Relaxed structures from a DFT study of interstitial P in YAl3N4 (Cm)

They can include metastable forms and reference structures, such as a clean host or a free molecule. Learned potentials proposed many of the starting structures, and made any amorphous part.

A periodic cell (Al27N36PY9, charge -3), relaxed in r2SCAN:
73
Lattice="0 -9.8123 0 9.1326 0 5.0285 -8.6343 -4.9061 5.0669" pbc="T T T"
Y 0.18 -6.602 0.111
N 0.127 -8.29 1.438
N -0.067 -4.881 1.382
N -0.002 -1.769 1.448
N 2.826 -3.296 1.568
P 3.317 -7 1.93
Al 1.692 -4.852 2.055
Al 1.777 -1.707 2.089
Al 1.84 -8.755 2.276
Al -1.311 -8.225 2.59
Al -1.46 -4.9 2.557
Al -1.441 -1.712 2.571
Al 4.66 -9.777 2.804
N -1.297 -6.548 3.511
N 4.9 -1.728 3.54
N -1.338 -9.882 3.561
N 5.031 -4.808 3.561
N -1.426 -3.33 3.628
N 5.089 -8.144 3.692
N -4.651 -9.791 3.83
N -4.617 -6.548 3.874
N 1.188 -4.931 3.936
N -4.765 -3.238 3.852
N 1.134 -1.722 4.006
Al -5.654 -11.377 4.144
N 1.038 -8.264 4.063
Al -5.619 -4.949 4.294
Al -5.499 -8.163 4.377
Al 0.32 -6.577 4.49
Al 0.265 -3.331 4.536
Al 0.283 -9.882 4.572
Al 6.452 -1.655 4.563
Al 6.567 -8.237 4.706
Al 6.523 -4.809 4.65
Y 3.17 -8.136 4.755
Y 3.252 -4.939 4.833
Y 3.171 -11.363 4.892
Y -2.839 -9.869 5.144
Y -8.512 -8.203 5.065
Y -2.778 -6.475 5.122
Y -8.428 -5.019 5.135
Y -2.984 -13.02 5.298
N -6.294 -11.016 5.852
N -6.251 -5.213 6.029
N 3.358 -3.29 6.204
N 3.396 -9.722 6.262
N 3.375 -6.536 6.256
N -2.174 -11.411 6.441
N -2.533 -8.172 6.381
N 0.169 -9.749 6.54
N 0.062 -6.538 6.503
N -2.612 -4.886 6.546
N 6.011 -4.895 6.547
N 0.134 -3.347 6.505
N 6.014 -1.648 6.527
N 6.125 -8.179 6.596
Al 5.079 -9.773 7.046
Al -0.824 -8.172 7.141
Al 5.057 -6.566 7.063
Al 5.003 -3.271 7.066
Al -0.52 -11.441 7.201
Al -0.846 -4.903 7.215
Al 1.881 -3.321 7.316
Al 1.912 -9.724 7.359
Al 1.877 -6.533 7.354
Al -3.919 -8.179 7.602
Al -3.176 -11.415 7.965
N 1.833 -11.433 8.203
N 1.948 -4.913 8.279
N 2.042 -8.134 8.404
N -1.26 -8.14 9.043
N -1.335 -11.41 9.078
N -1.276 -4.951 9.109

A periodic cell (Al27N36PY9, charge -1), relaxed in r2SCAN:
73
Lattice="0 -9.8123 0 9.1326 0 5.0285 -8.6343 -4.9061 5.0669" pbc="T T T"
Y 0.134 -6.54 0.101
N -0.038 -8.265 1.375
N -0.044 -4.816 1.373
N 0.074 -1.636 1.419
P 2.569 -6.539 1.545
N 2.753 -3.218 1.543
N 2.755 -0.054 1.545
Al 1.582 -8.46 2.232
Al 1.577 -4.623 2.231
Al 1.779 -1.636 2.157
Al -1.419 -11.449 2.54
Al -1.46 -8.203 2.528
Al -1.463 -4.881 2.528
N -1.359 -9.82 3.543
N 4.857 -8.176 3.474
N -1.279 -6.542 3.465
N 4.857 -4.915 3.474
N -1.362 -3.264 3.544
N 4.683 -1.639 3.471
N -4.731 -9.746 3.83
N -4.736 -3.337 3.83
N 1.161 -11.451 4.026
N -4.664 -6.541 3.967
N 7.269 -6.545 4.02
N 7.199 -3.242 3.974
N 7.201 -0.032 3.972
N 1.12 -8.245 4.055
N 1.118 -4.841 4.054
Al -5.484 -11.447 4.283
Al -5.557 -8.159 4.459
Al 0.304 -6.544 4.514
Al -5.558 -4.926 4.456
Al 6.291 -1.636 4.499
Al 0.254 -9.838 4.611
Al 6.391 -8.198 4.565
Al 6.39 -4.891 4.565
Al 0.25 -3.253 4.612
Y 3.183 -8.141 4.9
Y 3.182 -4.956 4.899
Y 3.128 -11.451 5.046
Y 9.105 -3.221 5.02
Y 9.106 -0.049 5.022
Y -2.749 -6.546 5.082
Y -2.908 -12.991 5.167
Y -2.904 -9.908 5.168
N -4.482 -11.447 6.081
N 3.356 -9.746 6.279
N 3.302 -6.546 6.324
N 3.356 -3.347 6.275
N -2.034 -11.451 6.385
N -2.588 -8.196 6.412
N -2.59 -4.895 6.411
N 5.989 -8.159 6.524
N 0.048 -6.545 6.539
N 5.986 -4.925 6.524
N 5.98 -1.637 6.504
N 0.208 -9.735 6.596
N 0.208 -3.355 6.597
Al 5.032 -9.77 7.073
Al 4.997 -6.543 7.115
Al 5.03 -3.314 7.073
Al -0.497 -11.451 7.248
Al -0.877 -8.194 7.162
Al -0.878 -4.896 7.159
Al 1.938 -9.74 7.471
Al 1.835 -6.546 7.459
Al 1.938 -3.351 7.469
Al -3.382 -11.451 7.638
Al -4.029 -8.189 7.565
Al -4.031 -4.9 7.565
N 1.943 -11.453 8.34
N 1.981 -8.14 8.494
N 1.981 -4.952 8.493

A periodic cell (Al27N36PY9, charge +1), relaxed in r2SCAN:
73
Lattice="0 -9.8123 0 9.1326 0 5.0285 -8.6343 -4.9061 5.0669" pbc="T T T"
N -0.043 -8.069 1.287
N 0.124 -4.875 1.404
N 0.05 -1.653 1.378
Al 1.643 -8.011 2.028
Al 1.812 -4.952 2.151
Al 1.544 -1.972 2.347
Al -1.403 -11.448 2.529
Al -1.426 -8.149 2.487
Al -1.384 -4.903 2.502
N -1.249 -9.79 3.449
N 4.853 -8.232 3.424
N -1.311 -6.543 3.503
N 4.705 -4.947 3.452
N -1.309 -3.282 3.517
N 4.945 -1.733 3.555
N -4.66 -13.01 3.844
N -4.656 -9.765 3.942
N 1.236 -8.202 3.887
N -4.722 -6.46 3.887
N 1.221 -4.928 4.003
N 7.195 -0.027 3.974
N 1.107 -11.538 4.108
Al -5.617 -4.785 4.102
Al -5.538 -11.408 4.433
Al -5.536 -8.137 4.405
Al 0.333 -9.824 4.495
Al 0.329 -6.576 4.493
Al 6.32 -4.921 4.483
Al 6.398 -8.115 4.594
Al 0.277 -3.328 4.594
Al 6.447 -1.753 4.651
Y 3.217 -8.17 4.915
Y 3.201 -1.572 4.89
Y -8.542 -14.694 5.101
Y -2.736 -9.812 5.051
Y -8.576 -8.187 5.064
Y -2.833 -6.491 5.139
Y 3.177 -4.877 5.051
Y -2.829 -3.341 5.113
N -6.225 -14.299 5.909
N 3.337 -9.791 6.301
N 3.377 -6.572 6.304
N 3.37 -3.167 6.297
N -2.576 -11.467 6.373
N -2.552 -8.182 6.406
N -2.171 -4.918 6.383
N 0.148 -13.029 6.543
N -5.842 -11.422 6.546
N 0.085 -9.814 6.512
N 5.992 -8.163 6.521
N 0.185 -6.638 6.488
N 6.008 -4.887 6.481
N 6.045 -1.612 6.548
N -5.834 -8.176 6.588
P -5.339 -5.497 6.825
Al -0.875 -11.453 7.123
Al 5.025 -9.793 7.102
Al -0.842 -8.196 7.141
Al 5.055 -6.527 7.083
Al -0.516 -4.927 7.137
Al 5.066 -3.209 7.067
Al 1.874 -12.968 7.395
Al 1.869 -9.798 7.435
Al 1.894 -6.601 7.402
Al -4.014 -11.473 7.522
Al -3.96 -8.213 7.576
Al -3.09 -4.987 7.923
N 1.848 -4.881 8.241
N 2.003 -8.177 8.447
N 1.997 -11.404 8.459
N -1.436 -11.436 9.004
N -1.355 -8.246 9.044
Y 0.479 -11.346 10.043

A periodic cell (Al27N36PY9, charge +1, atomic moments summing to 1.2 μB), relaxed in r2SCAN:
73
Lattice="0 -9.8123 0 9.1326 0 5.0285 -8.6343 -4.9061 5.0669" pbc="T T T"
N -0.051 -8.078 1.291
N 0.074 -1.671 1.348
N 0.124 -4.896 1.402
P 3.265 -0.385 1.861
Al 1.634 -7.966 2.036
Al 1.827 -4.96 2.136
Al 1.606 -2.029 2.255
Al -1.419 -8.155 2.498
Al -1.38 -4.915 2.492
Al -1.382 -1.646 2.501
N -1.232 -9.812 3.437
N 4.898 -8.131 3.513
N -1.306 -6.542 3.51
N 4.718 -4.924 3.462
N -1.283 -3.282 3.494
N 4.921 -1.712 3.533
N -4.648 -9.786 3.944
N 1.227 -8.185 3.889
N -4.73 -6.48 3.926
N -4.656 -3.233 3.864
N 7.176 -9.821 3.974
N 1.234 -4.935 3.998
N 1.178 -1.721 4.037
Al -5.635 -4.817 4.102
Al -5.528 -11.427 4.434
Al -5.543 -8.169 4.441
Al 0.355 -9.829 4.468
Al 0.332 -6.568 4.495
Al 6.329 -4.911 4.482
Al 6.419 -8.069 4.63
Al 0.309 -3.325 4.554
Al 6.432 -1.75 4.625
Y 3.215 -8.185 4.915
Y 3.226 -1.605 4.928
Y -2.724 -9.81 5.044
Y -8.598 -8.214 5.05
Y -8.564 -14.701 5.089
Y -2.796 -13.123 5.095
Y -2.818 -6.499 5.122
Y 3.187 -4.904 5.052
N -6.274 -14.24 5.902
N 3.349 -9.801 6.304
N 3.364 -6.594 6.322
N 3.369 -3.205 6.316
N -2.575 -11.452 6.38
N -2.567 -8.179 6.399
N -2.27 -4.902 6.406
N -5.833 -11.425 6.55
N 0.093 -9.816 6.491
N 0.151 -6.622 6.487
N 6.006 -4.902 6.492
N 0.129 -3.222 6.509
N 6.043 -1.627 6.538
N -5.849 -8.27 6.573
N 6.004 -8.162 6.553
Al -0.871 -11.441 7.123
Al 5.032 -9.799 7.107
Al -0.855 -8.195 7.131
Al 5.041 -6.545 7.104
Al -0.581 -4.923 7.131
Al 5.068 -3.233 7.076
Al 1.877 -9.808 7.432
Al 1.871 -6.614 7.404
Al 1.858 -3.182 7.389
Al -4.003 -11.449 7.54
Al -3.99 -8.209 7.56
Al -3.152 -4.907 7.977
N 1.833 -4.896 8.239
N 2.01 -11.424 8.44
N 2.001 -8.194 8.45
N -1.392 -11.405 9.01
N -1.365 -8.232 9.027
Y 0.511 -11.36 10.041

A periodic cell (Al27N36PY9, charge +3), relaxed in r2SCAN:
73
Lattice="0 -9.8123 0 9.1326 0 5.0285 -8.6343 -4.9061 5.0669" pbc="T T T"
N -0.316 -8.176 1.22
N 0.148 -4.945 1.357
N 0.146 -1.601 1.359
Al 1.277 -8.174 2.078
Al 1.821 -4.887 2.102
Al 1.825 -1.633 2.095
Al -1.318 -4.932 2.496
Al -1.32 -1.609 2.496
Al -1.512 -8.178 2.591
N -1.206 -3.27 3.417
N -1.281 -9.832 3.524
N -1.281 -6.522 3.523
N 4.836 -4.901 3.488
N 4.837 -1.647 3.49
N 5.01 -8.18 3.694
N -4.71 -9.836 3.945
N 1.154 -8.175 3.892
N -4.709 -6.526 3.94
N 1.317 -4.933 3.935
N 1.319 -1.602 3.932
N 7.175 -6.496 3.951
N 7.176 -0.049 3.955
Al -5.705 -11.366 4.238
Al -5.705 -5 4.228
N -4.857 -13.09 4.3
Al -5.549 -8.18 4.444
Al 0.434 -3.268 4.397
Al 0.349 -9.815 4.489
Al 0.348 -6.538 4.489
Al 6.41 -4.81 4.577
Al 6.411 -1.735 4.578
Al 6.512 -8.18 4.826
Y 3.193 -8.183 4.859
Y 3.257 -4.897 5.031
Y 3.256 -1.649 5.03
Y -2.795 -9.845 5.121
Y -8.549 -8.178 5.105
Y -2.794 -6.512 5.119
Y -2.619 -3.279 5.122
P -5.135 -13.095 6.083
N -6.227 -14.454 6.209
N -6.218 -11.731 6.207
N 3.363 -9.769 6.289
N 3.364 -6.594 6.286
N -2.319 -11.46 6.408
N -2.538 -8.178 6.41
N -2.313 -4.905 6.412
N 0.22 -3.272 6.392
N 0.161 -9.759 6.463
N -5.801 -8.175 6.536
N 0.163 -6.6 6.461
N 6.068 -4.919 6.534
N 3.488 -3.275 6.46
N 6.064 -1.626 6.536
N 5.963 -8.18 6.672
Al 5.218 -3.274 6.971
Al -0.601 -11.426 7.054
Al 5.015 -9.794 7.127
Al -0.826 -8.179 7.125
Al 5.017 -6.567 7.124
Al -0.595 -4.934 7.058
Al 1.87 -9.742 7.379
Al 1.871 -6.622 7.376
Al 1.882 -3.273 7.37
Al -3.976 -8.179 7.553
Al -3.148 -11.481 7.998
Al -3.148 -4.878 7.998
N 1.873 -11.428 8.275
N 1.868 -4.934 8.271
N 1.994 -8.181 8.451
N -1.322 -8.178 9.046
Y 0.514 -11.414 10.033
Y 0.516 -4.94 10.036

A periodic cell (Al27N36PY9, charge +5), relaxed in r2SCAN:
73
Lattice="0 -9.8123 0 9.1326 0 5.0285 -8.6343 -4.9061 5.0669" pbc="T T T"
Y -1.843 -9.802 1.125
N 0.229 -8.513 1.098
N 0.197 -1.27 1.084
N 0.194 -4.894 1.246
Al 1.879 -4.895 2.035
Al 2.59 -8.13 2.251
Al 2.62 -1.668 2.262
Al -1.22 -4.895 2.412
Al -0.208 -8.146 2.879
Al -0.205 -1.643 2.876
N 4.427 -8.148 3.144
N 4.429 -1.65 3.145
N -0.869 -9.801 3.447
N -0.942 -6.545 3.394
N 4.74 -4.903 3.373
N -0.943 -3.243 3.394
N 6.78 -9.8 3.815
N -4.689 -9.8 3.892
N 1.377 -8.136 3.882
N -4.615 -6.551 3.934
N -4.613 -3.24 3.94
N 1.385 -1.655 3.875
N 1.432 -4.896 3.965
Al 6.081 -8.006 4.268
Al 6.082 -1.783 4.269
Al -5.386 -4.897 4.359
Al 6.318 -4.898 4.415
Al -5.556 -11.428 4.482
Al -5.556 -8.176 4.482
Al 0.536 -6.394 4.621
Al 0.536 -3.397 4.616
Al 0.655 -9.802 4.745
Y -2.629 -9.808 4.825
Y -2.611 -6.563 4.888
Y -2.608 -3.241 4.893
Y 9.042 -6.638 5.059
Y 3.318 -4.896 5.071
Y 9.037 -3.154 5.056
Y 3.27 -8.069 5.156
Y 3.271 -1.722 5.165
P -7.628 -4.899 5.596
N -2.541 -11.41 6.242
N -2.538 -8.205 6.238
N 5.556 -8.216 6.173
N -2.447 -4.904 6.208
N 5.559 -1.571 6.176
N 2.948 -9.801 6.296
N -6.084 -4.907 6.287
N -5.759 -11.384 6.457
N -5.753 -8.223 6.459
N 3.205 -6.437 6.522
N 6.025 -4.895 6.498
N 3.209 -3.357 6.53
N 0.057 -9.803 6.566
N 0.122 -6.515 6.573
N 0.121 -3.278 6.571
Al -0.9 -11.43 7.101
Al 4.609 -9.797 7.08
Al -0.9 -8.176 7.1
Al 4.992 -6.526 7.096
Al -0.826 -4.897 7.123
Al 4.995 -3.266 7.101
Al -4.004 -11.311 7.331
Al -3.995 -8.309 7.332
Al 1.769 -13.051 7.641
Al 1.698 -9.802 7.618
Al 1.77 -6.553 7.64
Al -3.463 -4.895 7.673
N 1.917 -11.429 8.575
N 1.917 -8.175 8.575
N -1.501 -11.446 8.94
N -1.506 -8.16 8.937
N 1.818 -4.896 8.966

A periodic cell (Al27N36PY9, charge -2, atomic moments summing to 0.5 μB), relaxed in r2SCAN:
73
Lattice="0 -9.8123 0 9.1326 0 5.0285 -8.6343 -4.9061 5.0669" pbc="T T T"
Y 0.242 -6.542 0.177
N -0.078 -8.322 1.37
N -0.085 -4.767 1.371
N 0.066 -1.64 1.421
P 2.579 -6.539 1.647
N 2.749 -3.217 1.565
N 2.751 -0.056 1.561
Al 1.548 -8.453 2.231
Al 1.542 -4.63 2.232
Al 1.767 -1.637 2.167
Al -1.427 -11.451 2.54
Al -1.475 -8.218 2.529
Al -1.478 -4.87 2.532
N 4.91 -8.191 3.484
N -1.284 -6.545 3.453
N 4.908 -4.899 3.488
N 4.693 -1.638 3.478
N -1.378 -9.832 3.556
N -1.381 -3.256 3.561
N -4.725 -9.751 3.826
N -4.73 -3.332 3.829
N 1.153 -11.448 4.037
N -4.669 -6.541 3.955
N 1.098 -8.253 4.059
N 7.333 -6.544 4.066
N 1.094 -4.832 4.059
Al -5.515 -11.445 4.311
Al -5.559 -8.169 4.435
Al -5.56 -4.918 4.438
Al 0.305 -6.544 4.495
Al 6.299 -1.638 4.503
Al 0.239 -9.839 4.617
Al 6.438 -8.187 4.576
Al 6.438 -4.9 4.577
Al 0.236 -3.247 4.62
Y 3.192 -8.134 4.847
Y 3.187 -4.953 4.847
Y 3.131 -11.452 5.044
Y -2.753 -6.546 5.066
Y -2.913 -12.983 5.191
Y -2.907 -9.917 5.19
N -4.494 -11.445 6.083
N 3.353 -9.732 6.257
N 3.309 -6.545 6.292
N 3.355 -3.358 6.258
N -2.03 -11.451 6.432
N -2.595 -8.184 6.409
N -2.593 -4.907 6.407
N 5.983 -8.162 6.528
N 0.045 -6.544 6.526
N 5.982 -4.923 6.53
N 5.975 -1.637 6.498
N 0.193 -9.726 6.591
N 0.195 -3.363 6.592
Al 5.021 -9.77 7.068
Al 4.994 -6.542 7.098
Al 5.02 -3.316 7.07
Al -0.88 -8.189 7.155
Al -0.88 -4.899 7.154
Al -0.482 -11.451 7.296
Al 1.927 -9.74 7.442
Al 1.844 -6.544 7.429
Al 1.93 -3.351 7.445
Al -3.42 -11.449 7.645
Al -4.024 -8.186 7.576
Al -4.021 -4.905 7.575
N 1.913 -11.452 8.282
N 1.993 -8.135 8.458
N 1.993 -4.956 8.461
N -1.416 -8.138 9.035
N -1.418 -4.948 9.036
Y 0.498 -8.122 10.073
Y 0.494 -4.969 10.073

A periodic cell (Al27N36PY9, atomic moments summing to 0.6 μB), relaxed in r2SCAN:
73
Lattice="0 -9.8123 0 9.1326 0 5.0285 -8.6343 -4.9061 5.0669" pbc="T T T"
N -0.085 -8.06 1.292
N 0.103 -4.901 1.415
N 0.079 -1.664 1.374
P 3.297 -0.402 1.853
Al 1.629 -8.017 2.006
Al 1.812 -4.959 2.141
Al 1.646 -1.945 2.277
Al -1.438 -8.148 2.507
Al -1.397 -4.922 2.51
Al -1.379 -1.649 2.519
N -1.244 -9.807 3.446
N 4.91 -8.137 3.492
N -1.34 -6.546 3.536
N 4.719 -4.925 3.464
N -1.311 -3.289 3.512
N 4.944 -1.724 3.534
N -4.654 -3.227 3.845
N -4.651 -9.789 3.936
N 1.212 -8.191 3.877
N -4.75 -6.479 3.904
N 1.221 -4.942 4.006
N 7.186 -0.01 3.972
Al -5.65 -4.801 4.136
N 1.131 -1.733 4.06
Al -5.529 -11.434 4.44
Al -5.546 -8.169 4.444
Al 0.346 -9.835 4.473
Al 0.317 -6.578 4.503
Al 6.334 -4.909 4.487
Al 6.423 -8.089 4.615
Al 0.292 -3.326 4.566
Al 6.446 -1.736 4.621
Y 3.215 -8.192 4.879
Y 3.213 -1.583 4.876
Y -2.734 -9.801 5.045
Y -8.541 -14.697 5.108
Y -2.819 -13.143 5.12
Y -8.572 -8.205 5.08
Y 3.181 -4.898 5.051
Y -2.864 -6.474 5.169
N -6.327 -14.264 5.869
N 3.344 -9.801 6.287
N 3.368 -6.606 6.296
N 3.377 -3.182 6.288
N -2.569 -11.45 6.376
N -2.561 -8.178 6.407
N -2.16 -4.898 6.394
N 0.154 -13.017 6.526
N 0.09 -9.815 6.499
N 5.996 -8.166 6.546
N 0.178 -6.644 6.493
N 6 -4.904 6.49
N 6.055 -1.622 6.538
N -5.841 -11.431 6.558
N -5.858 -8.277 6.574
Al -0.864 -11.446 7.125
Al 5.029 -9.802 7.096
Al -0.845 -8.193 7.141
Al 5.035 -6.549 7.102
Al 5.07 -3.223 7.065
Al -0.513 -4.92 7.152
Al 1.879 -12.98 7.381
Al 1.879 -9.807 7.428
Al 1.89 -6.622 7.4
Al -4.002 -11.449 7.538
Al -3.997 -8.207 7.56
Al -3.154 -4.922 7.907
N 1.827 -4.893 8.212
N 2.018 -11.418 8.443
N 2.002 -8.199 8.454
N -1.393 -11.406 9.011
N -1.342 -8.235 9.043
Y 0.513 -11.353 10.041

A periodic cell (Al27N36PY9, charge +2, atomic moments summing to 0.6 μB), relaxed in r2SCAN:
73
Lattice="0 -9.8123 0 9.1326 0 5.0285 -8.6343 -4.9061 5.0669" pbc="T T T"
N -0.421 -1.615 1.19
N 0.078 -8.184 1.355
N 0.078 -4.858 1.359
Al 1.757 -8.143 2.096
Al 1.758 -4.891 2.097
Al 1.157 -1.613 2.103
Al -1.392 -8.167 2.499
Al -1.392 -4.873 2.5
Al -1.567 -11.426 2.623
N -1.323 -9.763 3.535
N 4.855 -8.156 3.478
N -1.256 -6.52 3.453
N 4.856 -4.889 3.48
N -1.324 -3.275 3.537
N 5.091 -1.616 3.771
N 1.066 -11.424 3.917
N 1.265 -8.187 3.929
N -4.706 -6.519 3.859
N 1.265 -4.847 3.93
N -4.738 -9.757 3.956
N -4.739 -3.28 3.956
Al -5.638 -8.131 4.221
Al -5.639 -4.907 4.221
Al -5.569 -11.425 4.449
Al 0.38 -6.518 4.42
Al 0.301 -9.776 4.507
Al 0.3 -3.26 4.508
Al 6.402 -8.051 4.615
Al 6.402 -4.991 4.617
Y 3.175 -1.615 4.801
Al 6.594 -1.615 4.902
Y 3.236 -8.185 4.97
Y 3.235 -4.856 4.97
Y -2.832 -13.112 5.138
Y -8.572 -11.425 5.096
Y -2.83 -9.745 5.136
Y -2.768 -6.521 5.092
N -6.294 -7.893 6.227
N -6.29 -5.148 6.223
N 3.339 -9.865 6.266
N 3.404 -6.521 6.278
N 3.339 -3.177 6.267
N -2.549 -11.427 6.402
N -2.348 -8.123 6.417
N 0.205 -6.52 6.407
N -2.346 -4.922 6.417
N 0.141 -9.836 6.479
N 6.01 -8.162 6.532
N 6.009 -4.878 6.532
N 0.14 -3.204 6.479
N -5.841 -11.425 6.556
P -5.242 -6.52 6.565
N 5.929 -11.426 6.711
Al -0.841 -11.426 7.133
Al 4.981 -9.805 7.129
Al -0.62 -8.162 7.051
Al 5.07 -6.52 7.073
Al -0.619 -4.878 7.051
Al 4.981 -3.234 7.129
Al 1.893 -6.521 7.327
Al 1.874 -9.854 7.384
Al 1.874 -3.187 7.383
Al -3.97 -11.428 7.566
Al -3.099 -8.123 8.043
Al -3.098 -4.922 8.043
N 1.906 -8.162 8.266
N 1.904 -4.879 8.265
N 1.978 -11.426 8.452
N -1.424 -14.633 9.031
N -1.34 -11.427 9.049
N -1.424 -8.221 9.031
Y 0.557 -14.658 10.021
Y 0.557 -8.196 10.021

A periodic cell (Al27N36PY9, charge +4, atomic moments summing to 0.6 μB), relaxed in r2SCAN:
73
Lattice="0 -9.8123 0 9.1326 0 5.0285 -8.6343 -4.9061 5.0669" pbc="T T T"
N 0.206 -8.514 1.108
N 0.203 -1.278 1.109
Y -1.898 -9.803 1.2
N 0.186 -4.896 1.236
Al 1.871 -4.896 2.031
Al 2.616 -8.129 2.276
Al 2.62 -1.663 2.277
Al -1.211 -4.899 2.421
Al -0.18 -8.154 2.891
Al -0.179 -1.642 2.891
N 4.43 -8.149 3.12
N 4.432 -1.644 3.12
N -0.925 -6.55 3.398
N 4.739 -4.897 3.354
N -0.923 -3.247 3.398
N -0.799 -9.805 3.485
N 6.775 -9.8 3.794
N -4.625 -13.047 3.934
N 1.407 -8.13 3.899
N -4.628 -6.554 3.932
N 1.409 -1.665 3.898
N -4.804 -9.8 3.979
N 1.433 -4.897 3.962
Al 6.096 -8.003 4.253
Al 6.096 -1.787 4.252
Al -5.4 -4.895 4.366
Al 6.318 -4.895 4.385
Al -5.595 -11.435 4.511
Al -5.597 -8.168 4.512
Al 0.558 -6.401 4.629
Al 0.559 -3.392 4.628
Y -2.669 -9.804 4.722
Al 0.669 -9.803 4.757
Y -2.612 -6.564 4.872
Y -2.609 -3.23 4.874
Y 9.001 -6.647 5.063
Y 3.318 -4.898 5.055
Y 9.001 -3.145 5.063
Y 3.315 -8.091 5.186
Y 3.316 -1.708 5.187
P -7.645 -14.709 5.601
N 5.554 -8.127 6.104
N 5.556 -1.667 6.103
N -2.538 -11.381 6.198
N -2.538 -8.225 6.197
N -2.447 -4.898 6.184
N -6.089 -4.896 6.294
N 3.026 -9.806 6.369
N -5.772 -11.386 6.474
N -5.771 -8.217 6.476
N 3.18 -6.431 6.521
N 6.028 -4.897 6.499
N 3.185 -3.367 6.527
N 0.097 -9.801 6.578
N 0.112 -6.514 6.566
N 0.112 -3.276 6.567
Al -0.897 -11.412 7.073
Al -0.898 -8.191 7.072
Al 4.983 -6.513 7.08
Al -0.833 -4.896 7.117
Al 4.986 -3.28 7.082
Al 4.698 -9.802 7.179
Al -3.995 -11.303 7.308
Al -3.994 -8.304 7.308
Al 1.752 -13.057 7.647
Al 1.733 -9.804 7.649
Al 1.752 -6.551 7.645
Al -3.45 -4.896 7.663
N 1.885 -11.451 8.595
N 1.883 -8.157 8.594
N -1.501 -11.434 8.897
N -1.501 -8.169 8.896
N 1.804 -4.899 8.964

A periodic cell (Al27N36PY9, charge -3), relaxed in r2SCAN:
73
Lattice="0 -9.8123 0 9.1326 0 5.0285 -8.6343 -4.9061 5.0669" pbc="T T T"
N 0.252 -4.944 1.402
N 0.258 -1.599 1.404
N 0.045 -8.176 1.495
Al 1.703 -8.177 2.444
N 2.791 -3.273 2.417
Al -1.301 -4.908 2.497
Al 1.747 -4.895 2.511
Al -1.298 -1.639 2.496
Al 1.751 -1.65 2.516
Al -1.402 -8.178 2.573
Al 4.697 -9.799 2.695
Al 4.695 -6.558 2.694
Al 4.692 -3.273 2.707
N 2.793 -9.892 2.786
N 2.792 -6.463 2.775
N -4.371 -3.277 3.31
N -1.393 -9.843 3.53
N -1.398 -6.513 3.535
N -1.311 -3.272 3.457
N -4.613 -9.843 3.649
N 5.048 -8.178 3.609
N -4.623 -6.524 3.639
N 5.043 -4.904 3.586
N 5.042 -1.641 3.587
Al -5.432 -11.594 3.724
Al -5.433 -4.773 3.721
N 0.956 -8.176 4.236
N 0.997 -11.463 4.261
N 0.993 -4.895 4.257
Al 6.63 -4.937 4.487
Al 6.63 -1.608 4.487
Al 0.18 -9.823 4.624
Al 6.608 -8.178 4.562
Al 0.176 -6.533 4.628
Al 0.187 -3.272 4.629
Y 3.166 -8.179 4.747
Y 3.199 -4.995 4.819
Y 3.207 -1.543 4.829
Y -2.924 -13.089 5.071
Y -8.221 -11.524 5.104
Y -2.937 -9.825 5.12
Y -8.302 -8.177 5.106
Y -2.95 -6.535 5.117
Y -8.222 -4.832 5.107
P -5.696 -13.09 5.572
N 3.396 -3.273 6.074
N 3.418 -9.712 6.293
N 3.414 -6.636 6.278
N -2.611 -11.458 6.449
N -2.629 -8.178 6.444
N -2.609 -4.906 6.449
N 6.222 -4.932 6.357
N 6.223 -1.617 6.358
N -0.046 -13.086 6.541
N 6.112 -8.179 6.493
N -0.056 -9.815 6.554
N -0.053 -6.543 6.557
Al 5.238 -3.275 6.637
Al 5.234 -9.88 6.879
Al 5.225 -6.481 6.872
Al 1.798 -3.274 7.144
Al -0.889 -11.468 7.192
Al 1.74 -9.831 7.231
Al -0.9 -8.177 7.181
Al 1.744 -6.527 7.23
Al -0.887 -4.891 7.192
N 1.96 -11.461 8.091
N 1.957 -4.897 8.092
N 1.898 -8.179 8.185
Al 3.711 -8.189 8.172
N -1.106 -11.47 9.096
N -1.131 -8.178 9.086
N -1.108 -4.885 9.096

A periodic cell (Al27N36PY9, charge +5), relaxed in HSE06:
73
Lattice="0 -9.8123 0 9.1326 0 5.0285 -8.6343 -4.9061 5.0669" pbc="T T T"
Y -1.856 -9.803 1.118
N 0.199 -8.514 1.094
N 0.179 -1.272 1.086
N 0.187 -4.895 1.243
Al 1.874 -4.895 2.035
Al 2.597 -8.123 2.251
Al 2.615 -1.668 2.258
Al -1.216 -4.898 2.422
Al -0.213 -8.15 2.881
Al -0.209 -1.646 2.877
N 4.426 -8.148 3.145
N 4.428 -1.648 3.149
N -0.878 -9.805 3.449
N -0.946 -6.549 3.406
N 4.74 -4.9 3.382
N -0.944 -3.247 3.407
N 6.777 -9.8 3.819
N -4.676 -9.8 3.889
N 1.378 -8.139 3.879
N -4.61 -6.549 3.933
N -4.606 -3.238 3.936
N 1.382 -1.655 3.875
N 1.434 -4.896 3.968
Al 6.083 -8.003 4.266
Al 6.085 -1.785 4.267
Al -5.388 -4.894 4.354
Al 6.321 -4.896 4.418
Al -5.551 -11.426 4.478
Al -5.551 -8.176 4.479
Al 0.538 -6.393 4.626
Al 0.539 -3.398 4.625
Al 0.654 -9.803 4.748
Y -2.627 -9.805 4.829
Y -2.611 -6.561 4.895
Y -2.607 -3.239 4.898
Y 9.047 -6.636 5.055
Y 3.316 -4.898 5.069
Y 9.045 -3.155 5.053
Y 3.27 -8.074 5.151
Y 3.27 -1.72 5.156
P -7.634 -4.898 5.593
N -2.54 -11.407 6.239
N -2.539 -8.204 6.238
N 5.558 -8.22 6.167
N -2.445 -4.902 6.209
N 5.558 -1.568 6.168
N 2.95 -9.802 6.291
N -6.087 -4.899 6.291
N -5.755 -11.379 6.457
N -5.753 -8.225 6.457
N 3.203 -6.444 6.51
N 6.022 -4.895 6.499
N 3.205 -3.352 6.515
N 0.057 -9.802 6.57
N 0.123 -6.515 6.577
N 0.122 -3.277 6.579
Al -0.9 -11.43 7.102
Al 4.609 -9.799 7.076
Al -0.9 -8.175 7.101
Al 4.989 -6.525 7.092
Al -0.823 -4.897 7.127
Al 4.991 -3.266 7.095
Al -3.998 -11.304 7.334
Al -3.995 -8.31 7.334
Al 1.776 -13.051 7.64
Al 1.704 -9.805 7.616
Al 1.776 -6.559 7.638
Al -3.459 -4.896 7.672
N 1.919 -11.432 8.576
N 1.918 -8.178 8.576
N -1.495 -11.443 8.944
N -1.496 -8.158 8.942
N 1.821 -4.899 8.963
